Relaxed structures from a DFT study of a Si dangling bond (backed by two O and one Si) near the interface of SiO2 on Si(111)

They can include metastable forms and reference structures, such as a clean host or a free molecule. Learned potentials proposed many of the starting structures, and made any amorphous part.

A reaction's end (H7O85Si182, charge +1), relaxed in HSE06:
274
Lattice="11.5491 0 0 0 13.3358 0 -0.2515 0.7446 30.4363" pbc="T T T"
Si 9.544 3.617 0.563
Si 7.612 0.206 0.658
Si 11.444 0.281 0.699
Si 1.962 3.453 0.745
Si 0.025 6.897 0.733
Si 3.751 6.931 0.731
Si 1.85 10.278 0.732
Si 5.601 10.329 0.695
Si 9.585 10.257 0.679
Si 3.781 0.392 0.788
Si 5.677 3.597 0.833
Si 7.615 6.853 0.855
Si 7.649 2.463 1.407
Si 11.463 2.507 1.441
Si 7.587 9.167 1.357
Si 1.852 12.521 1.444
Si 1.895 5.718 1.483
Si 9.608 5.801 1.485
Si 3.748 9.149 1.523
Si 11.491 9.135 1.492
Si 5.673 12.521 1.503
Si 9.543 12.472 1.475
Si 5.656 5.817 1.581
Si 3.822 2.5 1.76
Si 7.648 2.472 3.793
Si 11.473 2.494 3.818
Si 1.873 5.775 3.847
Si 9.586 5.801 3.839
Si 11.477 9.141 3.841
Si 7.617 9.159 3.756
Si 1.849 12.499 3.815
Si 9.549 12.48 3.83
Si 5.683 5.822 3.912
Si 3.774 9.15 3.867
Si 5.692 12.497 3.857
Si 3.792 2.487 4.048
Si 9.557 1.368 4.611
Si 7.64 4.698 4.598
Si 11.49 4.695 4.645
Si 1.849 8.014 4.611
Si 9.534 8.04 4.593
Si 5.712 8.059 4.631
Si 3.762 11.382 4.631
Si 7.621 11.364 4.601
Si 11.477 11.373 4.607
Si 1.824 1.363 4.661
Si 5.744 1.365 4.673
Si 3.777 4.72 4.726
Si 1.835 1.36 7.017
Si 5.73 1.361 7.016
Si 9.556 1.369 6.972
Si 7.642 4.708 6.958
Si 11.488 4.703 6.993
Si 1.856 8.028 6.964
Si 9.546 8.04 6.964
Si 5.715 8.054 6.986
Si 3.772 11.378 6.991
Si 7.632 11.363 6.964
Si 11.475 11.373 6.966
Si 3.782 4.714 7.051
Si 9.554 3.593 7.749
Si 1.84 10.25 7.747
Si 7.645 0.24 7.77
Si 11.458 0.246 7.787
Si 3.781 0.263 7.785
Si 1.85 3.588 7.788
Si 5.727 3.595 7.761
Si 3.784 6.944 7.774
Si 7.627 6.928 7.768
Si 11.478 6.933 7.754
Si 5.704 10.273 7.769
Si 9.555 10.26 7.762
Si 1.856 3.592 10.133
Si 5.737 3.595 10.104
Si 9.557 3.599 10.096
Si -0.056 6.935 10.113
Si 3.787 6.934 10.119
Si 7.629 6.933 10.133
Si 1.836 10.245 10.101
Si 5.709 10.272 10.127
Si 9.56 10.268 10.128
Si 7.637 13.577 10.12
Si 11.455 13.582 10.145
Si 3.783 0.264 10.151
Si -0.086 2.483 10.886
Si 3.805 2.514 10.886
Si 7.651 2.464 10.882
Si 1.868 5.817 10.906
Si 5.697 5.806 10.906
Si 9.568 5.825 10.875
Si -0.082 9.142 10.937
Si 3.77 9.157 10.876
Si 7.637 9.164 10.911
Si 1.842 12.46 10.883
Si 5.712 12.484 10.934
Si 9.531 12.477 10.961
Si -0.077 2.483 13.229
Si 3.824 2.54 13.231
Si 7.667 2.459 13.229
Si 9.584 5.827 13.221
Si 3.77 9.159 13.215
Si 1.834 12.445 13.228
Si 1.888 5.816 13.267
Si 5.694 5.796 13.264
Si -0.092 9.14 13.314
Si 7.638 9.175 13.273
Si 5.713 12.487 13.3
Si 9.506 12.488 13.335
Si 1.893 1.373 13.839
Si 7.667 4.692 13.926
Si 5.699 8.043 13.944
Si 5.721 1.403 14.02
Si -0.047 4.707 14.008
Si 1.871 8.036 14.039
Si 3.771 11.362 14.023
Si 9.575 1.389 14.117
Si 9.516 8.012 14.099
Si 11.431 11.376 14.068
Si 3.776 4.726 14.177
Si 7.594 11.356 14.194
Si 1.936 1.338 16.121
Si 7.69 4.657 16.24
Si 5.698 8.052 16.26
Si 5.719 1.413 16.362
Si -0.013 4.67 16.36
Si 1.924 8.065 16.397
Si 3.748 11.353 16.369
Si 11.37 11.372 16.426
Si 9.605 1.407 16.51
Si 9.444 7.962 16.492
Si 3.782 4.734 16.62
Si 7.549 11.336 16.619
Si -0.029 6.93 17.041
Si 3.805 13.589 17.037
Si 1.769 10.3 17.089
Si 0.072 13.632 17.07
Si 1.837 3.44 17.153
Si 5.805 3.638 17.161
Si 9.607 3.68 17.231
Si 7.438 6.78 17.152
Si 7.608 13.65 17.183
Si 3.872 7.048 17.313
Si 5.557 10.16 17.28
Si 9.491 10.164 17.315
H 3.752 13.622 18.516
O 0.552 0.474 18.646
O 1.532 3.016 18.738
O 6.931 6.466 18.714
O 1.631 10.309 18.726
O 7.421 0.544 18.805
O 6.149 3.88 18.766
O 9.758 3.963 18.868
O 4.139 7.44 18.92
O 5.234 9.851 18.89
O 9.563 9.874 18.962
Si -0.123 7.112 19.346
Si 1.208 1.644 19.553
Si 6.562 5.175 19.652
H 1.345 5.563 19.765
Si 4.548 8.726 19.859
O 8.037 11.681 20.029
O 10.252 6.311 20.069
O 0.602 8.3 20.123
Si 9.516 4.816 20.219
Si 1.638 9.614 20.16
Si 8.034 13.286 20.158
O 2.55 1.11 20.266
O 9.527 0.507 20.358
H 1.404 5.908 20.445
Si 8.914 10.375 20.367
O 7.936 4.911 20.47
O 3.136 9.179 20.522
O 0.137 1.922 20.721
O 5.322 5.379 20.677
O 5.534 8.505 21.14
O 7.983 9.258 21.055
O 1.122 10.669 21.239
Si 10.639 0.923 21.442
O 10.074 10.708 21.415
O 7.187 13.731 21.419
O 4.775 1.373 21.547
O 10.187 4.207 21.523
Si 3.18 1.459 21.706
O -0.174 12.915 21.939
Si -0.124 11.308 22.036
O 2.741 2.957 22.148
Si 6.713 9.174 22.061
Si 5.21 5.51 22.291
Si 6.032 0.859 22.407
O 1.406 6.702 22.535
O 10.034 1.825 22.649
O 6.307 10.638 22.608
O 6.65 6.11 22.676
O 3.948 6.432 22.755
O 2.642 13.77 22.842
Si 10.465 3.38 22.882
H 0.58 7.025 22.898
O 5.149 4.102 23.072
O 0.458 3.466 23.243
O 5.567 12.981 23.331
O 6.621 2.003 23.361
O 7.112 8.413 23.45
Si 2.018 3.378 23.543
Si 2.568 6.309 23.613
O 0 10.846 23.557
Si 6.034 11.563 23.905
Si 7.03 6.902 24.019
Si 6.018 3.265 24.144
O 9.723 4.067 24.117
O 2.5 4.786 24.106
Si 2.266 0.685 24.408
O 8.425 6.339 24.64
O 2.349 2.273 24.665
O 0.745 13.588 24.664
O 7.252 4.053 24.787
O 4.81 11.028 24.801
O 7.328 11.744 24.869
H 9.854 13.1 24.89
O 2.324 7.155 24.971
Si 0.707 10.581 24.977
O 2.289 10.862 24.951
Si 8.656 4.776 25.073
O 5.8 6.626 25.052
O 0.555 9.022 25.302
O 3.301 13.224 25.349
O 5.049 2.839 25.358
Si 3.538 11.641 25.589
Si 11.108 13.067 25.64
Si 1.446 7.931 26.088
O 0.006 11.554 26.053
Si 7.533 11.972 26.464
O 9.103 4.651 26.616
Si 5.728 6.269 26.639
O 7.515 13.538 26.848
Si 5.096 3.247 26.925
O 8.934 11.295 26.91
O 10.971 13.98 26.948
O 5.798 4.705 27.014
O 0.328 7.123 26.957
O 7.028 7.029 27.17
O 2.463 8.57 27.171
O 3.753 11.433 27.178
O 4.351 6.79 27.263
O 6.353 11.253 27.264
O 3.641 3.312 27.591
O 5.925 2.13 27.725
O 8.491 2.412 27.793
O 10.939 3.155 27.809
O 10.623 9.366 27.797
O 1.574 1.78 27.929
Si 9.425 3.707 27.897
Si 7.31 1.352 27.963
Si 3.75 8.073 28.017
O 4.879 9.218 28.013
Si 5.01 10.822 28.005
Si -0.022 1.665 28.052
O 9.459 7.047 28.093
Si 10.897 7.78 28.078
Si 9.306 10.267 28.098
Si 7.965 7.626 28.303
O 8.065 9.235 28.254
Si 2.699 2.637 28.704
O 9.22 4.421 29.339
O 7.325 0.748 29.455
O 11.099 1.081 29.493
O 0.001 7.607 29.536
O 3.375 7.685 29.525
O 9.47 11.091 29.471
O 5.067 11.331 29.524
O 3.517 1.579 29.628
O 2.001 3.817 29.588
O 7.281 7.224 29.689
H 1.614 10.984 29.677
H 5.268 4.356 29.789
